Relaxed structures: amorphous SiO2/HfO2 with an oxide layer of 75% W and 25% Mg

Each slab has the added oxide between SiO2 below and HfO2 above. Learned potentials melted, quenched and relaxed it. DFT then relaxed only its middle, for up to 12 steps.

A slab (Hf24Mg2O116Si24W6), relaxed in r2SCAN:
172
Lattice="10.5 0 0 0 10.5 0 0 0 30" pbc="T T F"
O 3.78 10.468 5.128
O 1.109 0.936 5.207
O 9.047 0.356 5.418
O 6.567 9.819 5.387
O 8.426 7.992 5.545
Si 2.573 0.771 5.888
Si 8.095 9.594 5.919
Si 10.237 1.318 6.042
O 6.473 6.124 6.044
O 10.096 2.97 6.052
Si 5.128 10.182 6.052
O 3.135 2.263 6.226
O 8.878 5.301 6.291
Si 7.968 6.648 6.401
O 5.051 3.951 6.571
O 5.435 1.147 6.734
O 4.681 8.892 6.937
Si 4.541 2.48 7.022
Si 9.962 4.317 7.014
Si 5.628 5.337 7.195
O 0.673 5.413 7.294
O 2.347 10.496 7.323
O 8.275 9.634 7.532
O 10.433 0.871 7.597
O 2.32 7.533 7.712
O 4.578 6.407 7.802
O 7.896 7.128 7.97
Si 3.906 7.888 7.951
Si 0.96 6.769 8.188
O 10.276 7.886 8.175
Si 1.273 0.52 8.428
O 6.603 4.826 8.393
O 9.624 3.639 8.461
Si 8.754 8.41 8.484
O 4.354 2.448 8.629
O 1.849 1.828 9.204
O 4.158 8.419 9.435
O 2.573 4.301 9.467
Si 3.098 2.751 9.585
O 1.125 9.899 9.585
O 1.107 6.37 9.768
O 8.514 8.979 9.942
Si 9.34 3.634 10.049
Si 6.787 5.221 9.961
O 8.245 4.743 10.397
O 6.654 6.768 10.388
Si 1.479 4.99 10.482
O 8.985 2.231 10.721
O 0.196 4.097 10.79
O 5.683 4.367 10.824
Si 3.986 7.927 10.966
O 3.619 2.788 11.138
O 3.993 6.29 11.104
Si 1.295 9.414 11.148
O 2.546 8.435 11.423
Si 8.941 9.135 11.503
O 10.464 8.602 11.576
W 4.082 4.525 11.755
O 5.266 8.448 11.798
Si 6.562 7.446 11.89
O 2.132 4.894 11.985
O 8.825 0.123 12.069
O 1.508 0.192 12.065
Si 9.101 1.694 12.28
O 7.902 8.223 12.304
O 6.326 6.294 12.945
O 0.043 2.029 12.956
O 7.973 2.377 13.225
Mg 0.733 3.935 13.4
O 4.471 4.431 13.411
O 2.737 2.084 13.553
W 1.59 0.867 13.859
O 9.466 4.463 13.914
Si 8.262 3.548 14.361
O 10.424 9.847 14.405
O 2.621 10.038 14.489
Hf 5.63 5.965 14.756
O 2.051 4.122 14.907
O 6.851 4.206 14.871
O 4.047 7.083 14.858
O 9.357 7.282 15.251
O 0.877 1.646 15.46
O 8.55 2.794 15.84
O 6.827 7.104 15.825
W 10.151 8.9 15.848
O 5.309 9.66 15.82
Hf 3.416 8.719 15.913
O 8.022 9.835 15.867
O 1.286 8.264 16.105
O 6.205 1.717 16.203
Si 8.282 6.703 16.375
W 2.002 3.671 16.611
W 6.611 0.043 16.681
O 5.229 4.915 16.696
Hf 9.914 1.777 16.893
O 8.173 5.224 16.985
Hf 6.902 3.614 17.058
O 0.324 3.663 17.155
O 10.185 10.225 17.165
O 2.909 2.305 17.273
O 3.13 10.08 17.316
O 2.725 5.138 17.453
O 3.979 7.388 17.505
O 8.923 7.747 17.536
Si 4.21 5.792 17.618
O 8.126 1.109 17.851
O 5.961 9.985 18.41
Hf 3.832 0.657 18.738
O 5.254 2.116 18.699
O 0.187 6.152 18.847
O 10.37 1.859 18.884
O 7.049 3.934 19.147
O 4.723 5.721 19.151
O 0.206 9.006 19.303
Hf 9.268 0.147 19.397
W 9.456 7.375 19.391
Mg 3.972 7.575 19.538
O 8.076 6.309 19.812
O 8.181 8.891 19.816
O 3.681 9.409 19.864
O 2.301 0.912 20.028
O 2.22 3.949 20.061
Hf 6.317 2.323 20.321
Hf 6.28 5.565 20.397
Hf 6.325 9.53 20.447
O 7.669 0.755 20.487
Hf 0.998 2.429 20.477
Hf 1.246 5.588 20.515
O 2.285 7.358 20.5
Hf 1.746 9.392 20.564
O 5.576 7.569 20.816
O 10.493 0.476 21.033
O 5.172 0.646 20.96
O 10.364 4.08 21.04
O 5.352 3.957 21.099
O 10.204 7.292 21.074
O 1.161 2.276 22.636
O 6.414 2.277 22.641
O 1.164 5.772 22.634
O 6.413 5.778 22.642
O 1.163 9.274 22.635
O 6.416 9.273 22.64
O 3.888 2.279 22.837
O 9.134 2.277 22.829
O 3.887 5.78 22.836
O 9.136 5.78 22.828
O 3.886 9.281 22.837
O 9.138 9.277 22.829
Hf 5.002 0.529 23.129
Hf 10.251 0.529 23.117
Hf 5.002 4.031 23.126
Hf 10.251 4.028 23.115
Hf 5 7.531 23.128
Hf 10.252 7.528 23.116
Hf 2.415 2.278 24.222
Hf 7.668 2.276 24.223
Hf 2.414 5.776 24.222
Hf 7.67 5.778 24.223
Hf 2.413 9.277 24.223
Hf 7.67 9.275 24.223
O 1.122 0.528 24.59
O 6.376 0.527 24.598
O 8.817 0.527 24.645
O 1.121 4.029 24.59
O 3.563 4.029 24.65
O 6.375 4.031 24.598
O 8.815 4.028 24.642
O 1.121 7.528 24.59
O 6.374 7.533 24.598
O 8.818 7.526 24.646
O 3.562 0.529 24.652
O 3.56 7.528 24.651

A slab (Hf24Mg2O116Si24W6), relaxed in r2SCAN:
172
Lattice="10.5 0 0 0 10.5 0 0 0 30" pbc="T T F"
O 0.8 4.905 5.242
O 2.121 7.28 5.226
O 3.674 9.359 5.532
O 4.831 1.484 5.636
O 0.813 2.128 5.588
O 10.127 7.461 5.597
O 3.021 3.514 5.703
Si 0.868 6.426 5.81
O 6.137 9.443 5.867
Si 1.425 3.586 5.991
O 0.05 10.174 6
Si 4.831 10.38 6.11
Si 3.241 7.932 6.198
Si 4.372 2.923 6.392
O 5.405 4.219 6.376
O 4.287 6.705 6.383
O 6.742 6.724 6.619
Si 9.913 8.779 6.551
Si 0.687 0.964 6.738
O 8.355 8.876 6.781
Si 6.857 8.357 6.863
Si 5.452 5.758 6.989
O 1.055 6.288 7.429
O 2.126 0.716 7.48
O 1.073 3.748 7.566
O 2.691 8.242 7.716
O 4.603 10.493 7.702
O 4.023 2.496 7.935
O 10.264 1.556 7.961
O 0.096 8.623 8.013
Si 3.498 0.993 8.333
Si 1.317 7.613 8.319
O 6.269 8.581 8.349
O 7.402 0.365 8.516
O 5.309 5.519 8.596
Si 0.381 2.865 8.72
Mg 8.413 1.717 9.183
O 9.483 3.602 9.298
Si 6.854 9.683 9.406
O 3.299 0.686 9.87
O 1.484 7.313 9.885
O 1.032 2.959 10.218
Si 5.178 5.645 10.213
O 7.881 8.74 10.312
O 3.627 8.602 10.546
O 5.688 10.162 10.451
O 3.633 5.965 10.585
Si 10.254 3.887 10.816
O 6.058 6.88 10.761
Si 4.126 10.098 10.784
O 5.669 4.281 10.946
Si 2.765 7.292 10.909
O 8.449 1.213 10.956
Si 7.392 7.58 11.311
O 0.255 5.315 11.388
O 8.424 6.358 11.599
O 9.203 3.488 11.925
O 1.359 9.657 12.028
Si 8.371 2.096 12.242
O 3.791 0.087 12.272
O 4.11 2.671 12.252
Si 5.524 3.507 12.387
Si 9.783 6.146 12.44
O 2.357 7.345 12.48
O 6.85 2.574 12.617
O 10.28 7.635 12.811
O 7.129 8.278 12.761
Si 3.33 1.468 12.966
O 1.705 1.607 13.185
O 9.339 1.494 13.415
W 1.256 8.656 13.39
O 5.312 4.508 13.614
O 9.639 5.385 13.897
Si 0.312 1.154 13.987
O 0.31 10.061 14.3
O 4.06 1.266 14.435
W 6.614 8.207 14.534
O 3.363 6.171 14.721
O 2.658 9.104 14.689
O 5.207 9.275 14.696
O 6.172 6.548 14.969
W 4.602 5.164 15.308
O 0.568 7.25 15.319
O 6.764 1.398 15.356
O 0.413 2.019 15.368
O 7.903 8.706 15.534
W 3.694 10.392 15.575
O 3.591 3.649 15.721
W 10.25 5.754 15.653
O 6.254 3.922 16.07
O 8.914 3.39 16.314
O 0.99 4.661 16.348
O 2.412 0.812 16.387
W 7.174 2.531 16.55
Si 9.965 2.176 16.672
O 8.978 6.071 16.827
O 4.826 10.414 16.937
O 8.836 1.084 17.05
O 4.747 5.781 17.012
Hf 2.353 2.972 17.113
O 0.509 2.3 17.898
O 6.546 1.946 18.226
O 3.36 1.896 18.532
O 2.757 4.299 18.578
O 6.827 7.129 18.724
O 6.884 4.613 18.782
O 10.387 7.175 18.779
O 10.264 4.66 18.942
O 3.244 6.901 18.911
O 3.249 9.809 18.923
O 6.754 9.9 18.864
O 10.277 10.062 18.901
Hf 8.489 0.403 18.981
Hf 4.913 0.471 19.023
Hf 5.169 5.992 18.988
Hf 8.589 5.97 19.051
Mg 1.593 0.47 19.194
Hf 1.472 5.952 19.239
O 8.601 2.135 19.989
Hf 6.767 3.295 20.244
Hf 3.244 3.15 20.272
Hf 10.336 3.273 20.343
Hf 6.79 8.459 20.341
Hf 10.342 8.561 20.332
O 1.477 2.099 20.385
O 5.082 2.054 20.385
Hf 3.256 8.425 20.366
O 5.081 7.348 20.547
O 8.566 7.351 20.534
O 4.951 4.589 20.575
O 1.501 7.306 20.713
O 1.568 4.611 20.811
O 8.482 4.595 20.783
O 1.524 9.795 20.841
O 5.032 9.854 20.776
O 8.507 9.867 20.787
O 3.271 3.449 22.427
O 10.27 3.446 22.431
O 6.769 3.451 22.429
O 3.271 8.697 22.443
O 6.769 8.699 22.443
O 10.27 8.695 22.442
O 3.271 0.723 22.631
O 6.773 0.724 22.633
O 10.271 0.718 22.636
O 3.27 5.976 22.628
O 6.776 5.976 22.633
O 10.273 5.973 22.629
Hf 1.521 4.861 22.913
Hf 5.022 4.863 22.913
Hf 8.523 4.861 22.916
Hf 1.522 10.109 22.927
Hf 5.021 10.111 22.927
Hf 8.52 10.109 22.929
Hf 3.272 2.2 24.012
Hf 6.772 2.199 24.014
Hf 10.272 2.195 24.015
Hf 3.272 7.442 24.022
Hf 6.773 7.444 24.024
Hf 10.273 7.442 24.022
O 8.522 1.05 24.448
O 1.522 1.051 24.445
O 5.022 1.052 24.443
O 1.524 3.49 24.384
O 5.018 3.491 24.384
O 8.517 3.488 24.386
O 1.521 6.295 24.444
O 5.021 6.296 24.442
O 8.527 6.295 24.447
O 1.522 8.737 24.398
O 5.02 8.737 24.398
O 8.517 8.736 24.4

A slab (Hf24Mg2O116Si24W6), relaxed in r2SCAN:
172
Lattice="10.5 0 0 0 10.5 0 0 0 30" pbc="T T F"
O 8.537 1.519 5.209
O 7.627 9.33 5.245
O 7.318 6.586 5.311
O 9.685 7.836 5.441
O 8.149 4.062 5.484
O 0.241 3.421 5.552
O 1.026 5.926 5.715
Si 7.677 0.293 5.94
Si 9.214 2.897 5.868
O 5.529 4.662 5.856
Si 8.112 7.9 5.875
Si 7.079 5.138 6.046
O 2.837 4.144 6.103
Si 0.442 7.311 6.294
O 6.146 0.677 6.373
Si 1.261 4.443 6.353
O 1.574 8.473 6.56
Si 4.309 4.074 6.782
O 4.557 2.524 7.094
O 8.451 0.153 7.358
O 9.367 2.627 7.466
O 7.882 7.853 7.496
O 7.405 5.312 7.637
Si 5.653 1.527 7.693
O 10.353 6.924 7.745
O 3.285 7.091 7.858
Si 2.449 8.462 7.943
O 0.984 4.418 7.973
Si 8.473 1.536 8.226
O 4.376 4.827 8.216
O 7.002 2.208 8.296
O 3.362 9.729 8.291
O 1.001 1.3 8.394
Si 7.291 6.694 8.486
O 5.745 7.101 8.634
Si 4.351 6.326 8.792
Si 1.345 2.935 8.853
O 5.296 0.577 8.964
Si 2.473 0.688 8.999
O 2.913 2.336 9.091
O 1.405 8.402 9.174
Si 0.161 7.395 9.308
O 8.866 1.482 9.802
O 7.926 6.312 9.913
O 9.539 8.32 10.074
O 0.636 3.418 10.224
O 0.63 6.126 10.184
O 3.911 6.321 10.334
O 7.148 9.476 10.262
Si 5.939 0.083 10.38
O 7.495 3.748 10.418
O 2.308 0.172 10.508
Si 7.887 2.267 10.849
Si 0.44 4.794 11.097
Si 7.947 5.152 11.073
Si 8.418 8.862 11.091
O 6.612 1.339 11.162
O 4.747 10.085 11.284
O 9.427 4.937 11.636
O 2.911 8.341 11.714
Si 3.182 9.938 11.659
Si 3.941 7.1 11.756
O 5.422 7.623 12.115
O 9.053 10.064 12.073
O 3.892 3.398 12.245
O 7.984 7.844 12.25
O 8.629 2.322 12.341
O 6.934 5.501 12.262
O 1.402 4.668 12.362
O 3.552 6.063 12.911
Si 6.721 7.003 12.854
O 2.859 0.141 13.04
W 8.598 0.789 13.354
W 3.003 4.334 13.366
O 2.127 2.583 14.087
O 7.098 0.397 14.264
O 6.653 7.032 14.434
O 9.86 0.92 14.452
O 4.678 1.183 14.617
W 2.819 1.081 14.726
O 4.319 4.223 14.776
O 2.117 5.154 15.064
O 1.534 10.243 15.141
Si 5.834 0.345 15.441
O 5.293 9.356 15.527
O 8.797 3.225 15.999
O 3.676 7.116 15.995
O 9.806 8.557 16.011
Hf 5.748 7.477 16.128
W 3.579 5.32 16.18
O 2.879 1.469 16.459
W 0.545 9.648 16.63
O 6.349 1.036 16.765
O 5.404 5.501 16.799
O 0.08 0.783 17.353
O 7.05 8.191 17.408
O 1.854 8.734 17.386
O 8.268 5.603 17.543
W 8.784 3.816 17.596
O 2.836 4.49 17.609
Mg 8.99 7.519 17.741
Mg 2.869 2.475 18.056
O 0 4.035 18.112
O 6.871 3.63 18.221
O 10.113 9.114 18.476
Hf 6.361 1.587 18.756
O 8.66 2.225 18.841
O 4.602 2.571 18.977
O 10.484 6.613 19.027
O 5.263 7.018 18.967
Hf 6.65 5.485 19.07
O 2.553 6.692 19.117
Hf 9.768 0.478 19.24
O 7.823 10.345 19.247
O 5.08 10.358 19.227
Hf 6.482 8.813 19.338
Hf 1.452 4.968 19.414
Hf 1.369 8.319 19.454
O 1.857 10.375 19.642
O 2.108 3.049 19.71
O 7.839 7.241 19.699
O 8.272 4.747 20.265
Hf 4.049 6.762 20.602
O 6.731 1.932 20.727
Hf 3.867 3.279 20.73
Hf 3.571 10.26 20.671
O 5.523 4.984 20.78
Hf 9.443 6.574 20.758
O 2.977 5.079 20.901
O 2.902 8.38 20.891
O 9.965 1.499 20.961
Hf 8.466 2.87 20.968
O 0.077 8.275 21.048
O 0.252 5.025 21.079
O 5.505 8.435 21.075
O 3.842 1.485 21.488
O 2.003 3.218 22.692
O 7.25 3.223 22.672
O 2.001 6.722 22.695
O 7.248 6.727 22.674
O 2.002 10.225 22.694
O 7.248 10.233 22.67
O 4.721 3.225 22.876
O 9.975 3.22 22.88
O 4.719 6.726 22.872
O 9.976 6.723 22.882
O 4.719 10.226 22.874
O 9.975 10.222 22.878
Hf 0.593 1.471 23.174
Hf 5.838 1.476 23.154
Hf 0.59 4.971 23.177
Hf 5.837 4.976 23.155
Hf 0.591 8.474 23.177
Hf 5.836 8.478 23.153
Hf 3.257 3.222 24.274
Hf 8.498 3.221 24.261
Hf 3.257 6.724 24.275
Hf 8.498 6.724 24.261
Hf 3.257 10.224 24.275
Hf 8.499 10.225 24.259
O 7.206 1.48 24.631
O 7.205 4.978 24.628
O 7.206 8.483 24.624
O 1.962 1.475 24.652
O 4.406 1.473 24.692
O 9.648 1.47 24.693
O 1.96 4.973 24.651
O 4.405 4.975 24.69
O 9.644 4.971 24.692
O 1.962 8.475 24.652
O 4.406 8.474 24.691
O 9.646 8.474 24.694

A slab (Hf24Mg2O116Si24W6), relaxed in r2SCAN:
172
Lattice="10.5 0 0 0 10.5 0 0 0 30" pbc="T T F"
O 0.289 7.352 5.257
O 8.168 8.371 5.255
O 7.539 0.433 5.415
O 5.524 9.154 5.387
O 8.546 5.795 5.465
O 2.95 8.216 5.462
O 7.878 3.098 5.791
Si 9.219 7.242 5.79
Si 7.068 9.426 5.857
O 3.415 0.221 6.117
Si 4.06 9.236 6.116
O 9.895 1.526 6.184
O 10.325 4.081 6.162
Si 1.636 7.568 6.183
Si 8.265 1.59 6.292
O 1.94 2.366 6.311
Si 8.732 4.411 6.283
Si 0.412 2.685 6.727
O 2.099 6.208 6.956
Si 2.875 1.327 7.161
O 9.375 7.399 7.407
O 1.203 8.597 7.373
O 7.112 9.356 7.489
O 4.313 8.902 7.668
O 4.19 2.051 7.807
O 8.316 4.594 7.827
O 7.849 1.303 7.871
O 9.588 9.929 8.121
Si 10.303 8.498 8.171
O 1.874 0.763 8.351
O 0.317 2.795 8.356
O 5.764 4.244 8.356
O 3.12 4.274 8.381
Si 2.657 5.803 8.431
Si 8.041 10.284 8.457
Si 4.426 3.384 8.71
O 3.954 6.67 8.887
Si 7.203 4.694 8.992
Si 4.193 8.244 9.145
Si 1.072 1.74 9.382
O 1.359 5.78 9.393
O 7.423 6.21 9.622
O 10.469 8.009 9.678
O 7.378 10.359 9.903
O 5.499 8.595 10.027
O 2.937 8.713 10.061
O 2.347 2.116 10.348
O 7.23 3.765 10.347
O 0.001 1.143 10.425
O 4.639 3.026 10.36
Si 0.453 6.634 10.397
O 4.728 0.497 10.643
Si 6.01 9.976 10.71
O 9.655 5.864 10.948
Si 3.776 1.766 11.024
O 5.063 5.577 10.951
Si 8.161 6.515 11.053
O 8.285 8.053 11.475
Si 2.247 8.499 11.508
O 1.409 7.106 11.591
W 6.064 4.462 11.74
O 1.3 9.764 11.683
Si 0.228 0.449 11.903
O 7.341 5.731 12.246
O 6.59 9.871 12.211
O 9.274 10.379 12.32
Si 8.088 9.285 12.535
O 3.564 1.736 12.623
O 3.255 8.293 12.764
O 0.945 1.397 12.996
O 7.495 3.171 12.986
O 5.022 4.166 13.188
O 8.161 8.771 14.036
Si 2.665 7.605 14.132
O 1.085 8.141 14.123
W 2.54 1.581 14.229
O 5.167 7.265 14.247
O 2.69 5.988 14.432
W 7.931 3.528 14.65
O 9.627 4.14 14.706
O 2.081 3.174 14.766
Hf 4.783 5.538 14.873
O 6.721 4.761 15.126
O 1.565 0.184 15.161
O 3.997 1.346 15.213
Mg 0.986 4.802 15.21
O 6.345 9.911 15.264
O 3.075 8.43 15.488
O 7.515 2.033 15.552
Si 7.865 9.28 15.607
W 0.787 9.073 15.733
O 9.593 9.654 15.714
Hf 5.064 8.28 16.053
O 0.099 7.193 16.2
O 7.484 7.796 16.277
O 4.805 6.402 16.629
Hf 6.097 0.812 16.792
O 8.495 4.798 17.142
O 1.003 4.289 17.204
Hf 8.983 6.786 17.175
O 4.735 9.913 17.226
O 7.721 10.173 17.169
O 1.207 9.228 17.473
O 6.561 2.937 17.816
W 7.668 4.048 18.618
O 8.977 8.107 18.663
O 6.208 0.679 18.95
W 0.879 4.661 18.909
O 10.015 5.931 18.881
O 2.74 0.737 19.036
O 9.561 3.39 19.034
O 6.71 5.524 18.989
O 2.352 5.703 18.954
O 9.764 0.303 19.18
Mg 4.48 9.892 19.196
O 6.039 8.534 19.334
Hf 7.803 9.716 19.318
Hf 1.266 9.892 19.388
O 3.014 8.681 19.637
O 1.341 3.219 19.981
O 4.481 3.058 20.273
O 7.617 3.16 20.33
Hf 9.637 1.821 20.44
Hf 2.58 7.012 20.539
Hf 6.362 6.982 20.527
Hf 6.029 1.895 20.565
Hf 2.874 1.958 20.558
Hf 9.602 7.176 20.567
O 0.754 8.35 20.578
O 8.001 8.431 20.914
O 7.945 0.677 20.959
O 0.96 0.787 21.015
O 0.857 5.8 21.021
O 4.464 6.3 20.97
O 4.467 0.551 21.054
O 8.046 5.876 21.071
O 2.701 1.829 22.669
O 6.197 1.826 22.667
O 9.7 1.824 22.667
O 2.693 7.077 22.663
O 6.2 7.075 22.665
O 9.702 7.074 22.665
O 6.2 4.549 22.859
O 9.7 4.546 22.854
O 2.699 4.551 22.858
O 2.7 9.803 22.86
O 6.199 9.799 22.857
O 9.7 9.799 22.856
Hf 7.95 0.417 23.149
Hf 0.949 5.669 23.147
Hf 4.449 5.667 23.146
Hf 7.951 5.666 23.148
Hf 0.951 0.419 23.15
Hf 4.45 0.42 23.151
Hf 9.7 3.082 24.249
Hf 2.698 8.331 24.247
Hf 6.199 8.332 24.247
Hf 9.7 8.331 24.248
Hf 2.699 3.083 24.252
Hf 6.199 3.081 24.25
O 0.95 1.791 24.623
O 4.45 1.792 24.624
O 7.949 1.79 24.619
O 0.949 7.04 24.621
O 4.446 7.042 24.614
O 7.951 7.04 24.617
O 0.947 4.233 24.676
O 4.449 4.233 24.677
O 7.951 4.232 24.677
O 0.948 9.482 24.677
O 4.45 9.482 24.677
O 7.949 9.481 24.676

A slab (Hf24Mg2O116Si24W6), relaxed in r2SCAN:
172
Lattice="10.5 0 0 0 10.5 0 0 0 30" pbc="T T F"
O 8.62 4.161 5.143
O 5.714 4.137 5.335
O 0.747 5.16 5.301
O 2.702 7.331 5.428
O 5.277 7.773 5.615
O 3.892 2.138 5.763
Si 7.195 4.681 5.813
O 7.341 6.293 5.752
O 3.81 9.864 5.94
Si 10.064 4.243 5.962
Si 2.022 5.938 6.018
O 3.202 4.806 6.051
Si 4.367 3.67 6.186
Si 3.845 8.242 6.183
O 0.061 2.708 6.312
O 7.486 8.92 6.401
Si 6.628 7.547 6.468
O 9.301 0.423 6.581
Si 3.911 0.792 6.721
Si 8.727 9.537 7.232
O 9.757 8.275 7.314
Si 9.943 1.676 7.436
O 7.202 4.192 7.351
O 9.688 4.899 7.414
O 1.394 6.51 7.4
O 2.667 0.768 7.731
O 5.21 1.019 7.717
O 4.679 3.568 7.775
O 3.847 7.892 7.787
O 6.277 7.185 8.036
Si 0.535 7.675 8.121
Si 8.517 4.153 8.271
O 8.979 2.593 8.387
O 1.433 8.998 8.365
O 0.371 0.977 8.567
Si 5.148 2.332 8.703
O 8.257 10.079 8.682
Si 1.675 0.043 8.768
Si 4.896 7.31 8.893
O 6.494 2.762 9.51
O 4.28 5.942 9.539
O 8.295 5.017 9.577
O 0.112 7.071 9.566
O 4.093 1.976 9.866
O 4.989 8.305 10.13
O 2.232 0.045 10.246
Si 8.218 10.356 10.311
O 8.199 1.388 10.845
O 6.762 9.914 10.878
Si 7.052 2.505 11.033
Si 3.614 5.583 10.99
O 9.539 9.716 11.027
O 2.065 6.057 11.072
Si 0.527 6.584 11.053
Si 8.374 5.142 11.172
O 3.654 4.022 11.323
Si 4.147 2.508 11.398
Si 5.463 9.14 11.419
O 9.918 5.48 11.543
O 7.295 6.266 11.615
O 7.842 3.729 11.744
Si 2.694 0.143 11.774
O 5.687 2.271 11.91
O 4.126 9.884 11.947
O 4.577 6.216 12.124
O 0.414 7.797 12.105
O 3.052 1.661 12.232
Si 10.476 9.334 12.32
Si 6.053 6.638 12.598
O 1.381 10.136 12.567
O 6.004 8.25 12.663
O 9.612 9.535 13.673
O 6.376 5.998 14.047
O 4.07 4.234 14.659
O 8.87 5.68 14.802
O 1.59 5.6 15.216
O 1.266 3.15 15.424
O 8.277 0.448 15.54
O 0.58 0.504 15.469
W 7.441 6.433 15.515
Mg 10.268 4.598 15.622
O 0.494 8.271 15.597
W 9.612 9.45 15.591
O 8.284 8.114 15.735
W 2.848 4.302 15.838
O 5.761 7.463 15.981
O 9.072 3.139 16.169
O 6.363 2.468 16.381
W 1.515 1.558 16.577
W 7.94 1.881 16.639
O 3.209 8.314 16.675
Hf 1.521 6.979 16.76
O 3.063 2.834 16.938
O 7.122 5.501 16.963
O 2.712 0.403 17.247
O 3.135 5.559 17.219
O 10.405 5.814 17.232
O 5.851 9.83 17.206
W 4.909 8.356 17.281
O 9.774 9.807 17.336
O 0.483 1.725 17.993
O 8.156 1.502 18.443
O 5.183 6.968 18.606
O 1.542 7.033 18.826
O 8.29 6.816 19.046
O 8.356 4.276 19.082
O 4.359 9.172 19.061
O 4.83 1.336 19.216
O 1.313 4.401 19.168
O 4.826 4.386 19.187
Hf 9.985 5.631 19.213
O 1.241 9.791 19.233
Hf 9.877 0.151 19.267
Hf 3.139 0.254 19.301
Hf 6.67 5.536 19.264
O 8.18 9.608 19.318
Mg 6.531 0.29 19.411
Hf 3.056 5.478 19.382
O 2.733 1.83 20.478
O 10.029 1.819 20.472
Hf 4.867 2.849 20.548
Hf 8.274 2.962 20.621
Hf 8.272 8.148 20.628
Hf 1.355 8.261 20.583
Hf 1.192 3.076 20.675
O 3.15 6.972 20.738
O 10.17 7.07 20.663
Hf 4.881 8.118 20.703
O 6.684 1.819 20.76
O 6.517 6.91 20.807
O 6.591 4.308 21.017
O 3.024 4.276 21.079
O 10.009 4.351 21.081
O 6.403 9.48 21.081
O 10.033 9.545 21.075
O 3.048 9.577 21.108
O 1.275 3.146 22.73
O 8.282 3.146 22.73
O 4.774 3.151 22.727
O 1.278 8.395 22.738
O 4.777 8.399 22.735
O 8.286 8.394 22.738
O 1.274 0.423 22.933
O 4.776 0.425 22.927
O 8.278 0.421 22.932
O 1.277 5.673 22.931
O 4.778 5.677 22.923
O 8.279 5.674 22.927
Hf 3.028 4.563 23.211
Hf 6.527 4.564 23.21
Hf 10.028 4.561 23.215
Hf 3.025 9.811 23.22
Hf 6.526 9.812 23.219
Hf 10.028 9.809 23.224
Hf 1.275 1.9 24.318
Hf 4.775 1.901 24.312
Hf 8.276 1.898 24.316
Hf 1.278 7.146 24.322
Hf 4.779 7.147 24.317
Hf 8.281 7.145 24.321
O 3.026 0.755 24.742
O 6.524 0.754 24.74
O 10.024 0.752 24.746
O 3.025 3.196 24.686
O 6.524 3.194 24.682
O 10.025 3.194 24.691
O 3.031 6 24.739
O 6.528 6.001 24.738
O 10.027 5.999 24.743
O 3.026 8.443 24.694
O 6.529 8.443 24.691
O 10.031 8.441 24.7
